Relaxed structures: Pm-3m NiAl(110) on P63/m Nb3Se4(10-10)

6 cells of NiAl(110) on 2 of Nb3Se4(10-10), with [1-12] along [0001]; the film is strained by +1.7% and −0.9% in the plane and +0.1% along its normal. The learned potential PET-MAD placed the film on the substrate, for up to three pairs of terminations. DFT then relaxed up to 6 Å on each side of the interface, with the rest of the substrate held and the rest of the film rigid, and the same atoms of each slab alone.

The interface (36 Al, 24 Nb, 36 Ni and 32 Se atoms), relaxed in r2SCAN+rVV10:
128
Lattice="6.9392 0 0 0 10.063 0 0 0 43.2" pbc="T T F"
Se 0.869 1.86 7.509
Se 4.339 1.86 7.509
Se 2.605 4.972 7.832
Se 6.075 4.972 7.832
Se 2.605 8.7 8.031
Se 6.074 8.7 8.031
Nb 0.871 6.86 8.586
Nb 4.34 6.86 8.586
Nb 2.603 1.245 9.299
Nb 6.073 1.245 9.299
Nb 0.866 3.576 9.438
Nb 4.336 3.576 9.438
Nb 2.603 7.922 10.555
Nb 6.073 7.922 10.555
Se 0.869 9.981 10.881
Se 4.339 9.981 10.881
Se 0.869 6.017 10.968
Se 4.338 6.017 10.968
Se 2.602 2.945 11.255
Se 6.071 2.945 11.255
Nb 2.602 0.666 12.857
Nb 6.072 0.666 12.857
Se 2.602 8.146 13.261
Se 6.072 8.146 13.261
Se 0.867 1.917 14.307
Se 4.337 1.917 14.307
Nb 0.867 9.397 14.712
Nb 4.337 9.397 14.712
Se 0.867 7.041 16.22
Se 4.337 7.041 16.22
Se 2.602 0 16.689
Se 6.072 0 16.689
Se 2.602 3.927 16.742
Se 6.072 3.927 16.742
Nb 0.867 2.046 17.101
Nb 4.337 2.046 17.101
Nb 2.602 6.411 18.028
Nb 6.072 6.411 18.028
Nb 0.871 8.689 18.25
Nb 4.333 8.693 18.236
Nb 2.604 2.989 19.182
Nb 6.087 2.986 19.17
Se 0.879 1.101 19.532
Se 4.346 1.111 19.536
Se 0.866 5.046 19.611
Se 4.348 5.026 19.58
Se 2.615 8.052 20.052
Se 6.054 8.051 20.057
Nb 2.655 5.724 21.545
Nb 6.013 5.719 21.566
Se 2.642 3.12 21.989
Se 6.154 3.085 21.954
Se 0.877 6.995 22.929
Se 4.291 6.949 23.163
Nb 4.454 4.362 23.335
Nb 0.888 4.425 23.368
Al 5.966 0.138 25.498
Al 1.321 1.749 25.49
Ni 3.645 5.952 25.487
Al 1.289 6.777 25.457
Al 3.646 8.539 25.478
Ni 5.943 2.625 25.58
Al 5.98 5.113 25.578
Ni 3.634 0.913 25.669
Al 3.603 3.373 25.659
Ni 1.362 4.238 25.736
Ni 5.966 7.721 25.709
Ni 1.351 9.342 25.669
Al 4.795 6.8 27.55
Ni 2.492 7.627 27.494
Al 2.482 0.106 27.588
Ni 0.166 0.947 27.611
Al 4.807 1.781 27.575
Ni 2.462 2.613 27.641
Al 0.14 3.427 27.605
Ni 4.811 4.302 27.632
Al 2.521 5.159 27.593
Ni 0.183 5.968 27.581
Al 0.188 8.493 27.585
Ni 4.799 9.325 27.584
Al 5.949 0.098 29.607
Ni 3.636 0.943 29.589
Al 1.324 1.776 29.626
Ni 5.955 2.604 29.629
Al 3.646 3.457 29.62
Ni 1.334 4.295 29.601
Al 5.967 5.142 29.614
Ni 3.655 5.975 29.596
Al 1.338 6.817 29.592
Ni 5.954 7.656 29.587
Al 3.635 8.48 29.586
Ni 1.328 9.331 29.608
Al 2.485 0.104 31.631
Ni 0.173 0.943 31.641
Al 4.798 1.781 31.631
Ni 2.486 2.62 31.641
Al 0.172 3.458 31.631
Ni 4.799 4.297 31.641
Al 2.485 5.135 31.631
Ni 0.173 5.974 31.641
Al 4.798 6.812 31.631
Ni 2.486 7.652 31.641
Al 0.172 8.49 31.631
Ni 4.799 9.329 31.641
Ni 3.642 0.943 33.607
Ni 5.955 2.62 33.607
Ni 1.329 4.297 33.607
Ni 3.642 5.974 33.607
Ni 5.955 7.651 33.607
Ni 1.329 9.329 33.607
Al 5.955 0.104 33.662
Al 1.329 1.781 33.662
Al 3.642 3.458 33.662
Al 5.955 5.136 33.662
Al 1.329 6.813 33.662
Al 3.642 8.49 33.662
Ni 0.174 0.943 35.584
Ni 2.487 2.62 35.584
Ni 4.8 4.297 35.584
Ni 0.174 5.974 35.584
Ni 2.487 7.652 35.584
Ni 4.8 9.329 35.584
Al 2.487 0.105 35.715
Al 4.8 1.782 35.715
Al 0.174 3.46 35.715
Al 2.487 5.137 35.715
Al 4.8 6.814 35.715
Al 0.174 8.491 35.715

The strained slab of Pm-3m NiAl(110) alone (36 Al and 36 Ni atoms), relaxed in r2SCAN+rVV10:
72
Lattice="6.9392 0 0 0 10.063 0 0 0 24" pbc="T T F"
Al 5.973 0.119 6.879
Al 1.347 1.796 6.879
Al 3.66 3.473 6.879
Al 5.973 5.151 6.879
Al 1.347 6.828 6.879
Al 3.66 8.505 6.879
Ni 3.66 0.958 7.047
Ni 5.973 2.635 7.047
Ni 1.347 4.312 7.047
Ni 3.66 5.989 7.047
Ni 5.973 7.666 7.047
Ni 1.347 9.343 7.047
Al 2.503 0.119 8.953
Ni 0.19 0.958 8.985
Al 4.816 1.796 8.953
Ni 2.503 2.635 8.985
Al 0.19 3.473 8.953
Ni 4.816 4.312 8.985
Al 2.503 5.15 8.954
Ni 0.19 5.989 8.985
Al 4.816 6.828 8.953
Ni 2.503 7.666 8.985
Al 0.19 8.505 8.953
Ni 4.816 9.343 8.985
Al 5.973 0.119 10.985
Ni 3.66 0.957 10.969
Al 1.347 1.796 10.985
Ni 5.973 2.635 10.969
Al 3.66 3.473 10.985
Ni 1.347 4.312 10.969
Al 5.973 5.15 10.985
Ni 3.66 5.989 10.969
Al 1.347 6.827 10.985
Ni 5.973 7.666 10.969
Al 3.66 8.505 10.985
Ni 1.347 9.343 10.969
Al 2.502 0.119 13.002
Ni 0.19 0.958 13.012
Al 4.815 1.796 13.002
Ni 2.503 2.635 13.012
Al 0.189 3.473 13.002
Ni 4.816 4.312 13.012
Al 2.502 5.15 13.002
Ni 0.19 5.989 13.012
Al 4.815 6.827 13.002
Ni 2.503 7.666 13.012
Al 0.189 8.505 13.002
Ni 4.816 9.344 13.012
Al 5.972 0.119 15.033
Ni 3.659 0.958 14.978
Al 1.346 1.796 15.033
Ni 5.972 2.635 14.978
Al 3.659 3.473 15.033
Ni 1.346 4.312 14.978
Al 5.972 5.15 15.033
Ni 3.659 5.989 14.978
Al 1.346 6.828 15.033
Ni 5.972 7.666 14.978
Al 3.659 8.505 15.033
Ni 1.346 9.343 14.978
Ni 0.191 0.958 16.955
Ni 2.504 2.635 16.955
Ni 4.817 4.312 16.955
Ni 0.191 5.989 16.955
Ni 2.504 7.666 16.955
Ni 4.817 9.344 16.955
Al 2.504 0.12 17.085
Al 4.817 1.797 17.085
Al 0.191 3.475 17.085
Al 2.504 5.152 17.085
Al 4.817 6.829 17.085
Al 0.191 8.506 17.085

The interface (36 Al, 24 Nb, 36 Ni and 32 Se atoms), relaxed in r2SCAN+rVV10:
128
Lattice="6.9392 0 0 0 10.063 0 0 0 40.96" pbc="T T F"
Nb 2.604 5.599 6.546
Nb 6.074 5.599 6.546
Se 2.607 3.124 6.698
Se 6.077 3.124 6.698
Se 0.867 7.002 7.826
Se 4.336 7.002 7.826
Nb 0.873 4.362 8.233
Nb 4.343 4.362 8.233
Se 0.868 2.028 9.749
Se 4.338 2.028 9.749
Se 2.605 5.046 10.226
Se 6.074 5.046 10.226
Se 2.602 8.973 10.293
Se 6.072 8.973 10.293
Nb 0.867 7.095 10.647
Nb 4.336 7.095 10.647
Nb 2.604 1.397 11.558
Nb 6.073 1.397 11.558
Nb 0.867 3.652 11.785
Nb 4.337 3.652 11.785
Nb 2.602 8.017 12.713
Nb 6.072 8.017 12.713
Se 0.867 0 13.125
Se 4.337 0 13.125
Se 0.867 6.136 13.071
Se 4.337 6.136 13.071
Se 2.602 3.022 13.594
Se 6.072 3.022 13.594
Nb 2.602 0.666 15.102
Nb 6.072 0.666 15.102
Se 2.602 8.146 15.507
Se 6.072 8.146 15.507
Se 0.867 1.917 16.552
Se 4.337 1.917 16.552
Nb 0.867 9.397 16.957
Nb 4.337 9.397 16.957
Se 0.869 6.983 18.431
Se 4.319 7.004 18.448
Se 2.603 0.026 18.917
Se 6.057 0.03 18.904
Se 6.065 3.93 19.036
Se 2.604 3.944 19.069
Nb 0.871 2.069 19.367
Nb 4.329 2.064 19.371
Nb 6.053 6.359 20.233
Nb 2.596 6.407 20.288
Nb 0.835 8.699 20.361
Nb 4.347 8.683 20.424
Nb 2.7 3.009 21.492
Nb 5.933 3.019 21.468
Se 4.335 1.02 21.841
Se 0.801 1.181 21.833
Se 0.91 4.964 22.004
Se 4.327 5.146 21.968
Se 6.118 8.003 22.171
Se 2.531 8.201 22.177
Al 2.043 1.513 24.206
Al 4.328 3.185 24.194
Ni 4.373 0.681 24.33
Ni 2.011 3.998 24.257
Al 6.592 4.833 24.279
Ni 4.295 5.696 24.329
Al 1.982 6.529 24.307
Al 6.667 9.898 24.349
Ni 6.611 2.323 24.353
Ni 6.607 7.413 24.429
Al 4.335 8.222 24.373
Ni 2.052 9.025 24.412
Ni 0.891 0.716 26.261
Al 5.488 1.512 26.311
Ni 3.199 2.336 26.278
Al 0.856 3.191 26.269
Ni 5.428 4.035 26.306
Al 3.145 4.845 26.278
Ni 0.832 5.665 26.256
Al 5.466 6.523 26.328
Ni 3.158 7.359 26.313
Al 0.862 8.214 26.342
Ni 5.501 9.054 26.343
Al 3.19 9.907 26.311
Ni 4.346 0.645 28.32
Al 2.023 1.51 28.314
Ni 6.645 2.364 28.316
Al 4.319 3.18 28.328
Ni 2 4.015 28.312
Al 6.626 4.865 28.315
Ni 4.3 5.7 28.315
Al 1.994 6.528 28.319
Ni 6.633 7.383 28.349
Al 4.319 8.208 28.332
Ni 2.016 9.057 28.332
Al 6.659 9.906 28.324
Al 5.479 1.506 30.349
Al 0.853 3.183 30.349
Al 3.167 4.861 30.349
Al 5.479 6.538 30.349
Al 0.853 8.215 30.349
Al 3.167 9.892 30.349
Ni 0.854 0.668 30.358
Ni 3.167 2.345 30.358
Ni 5.48 4.023 30.358
Ni 0.854 5.7 30.358
Ni 3.167 7.377 30.358
Ni 5.48 9.054 30.358
Ni 4.323 0.668 32.324
Ni 6.636 2.345 32.324
Ni 2.01 4.022 32.324
Ni 4.323 5.7 32.324
Ni 6.636 7.377 32.324
Ni 2.01 9.054 32.324
Al 2.01 1.507 32.38
Al 4.323 3.184 32.38
Al 6.636 4.861 32.38
Al 2.01 6.538 32.38
Al 4.323 8.215 32.38
Al 6.636 9.893 32.38
Ni 0.855 0.668 34.302
Ni 3.168 2.345 34.302
Ni 5.481 4.023 34.302
Ni 0.855 5.7 34.302
Ni 3.168 7.377 34.302
Ni 5.481 9.054 34.302
Al 5.481 1.508 34.432
Al 0.855 3.185 34.432
Al 3.168 4.862 34.432
Al 5.481 6.539 34.432
Al 0.855 8.216 34.432
Al 3.168 9.894 34.432
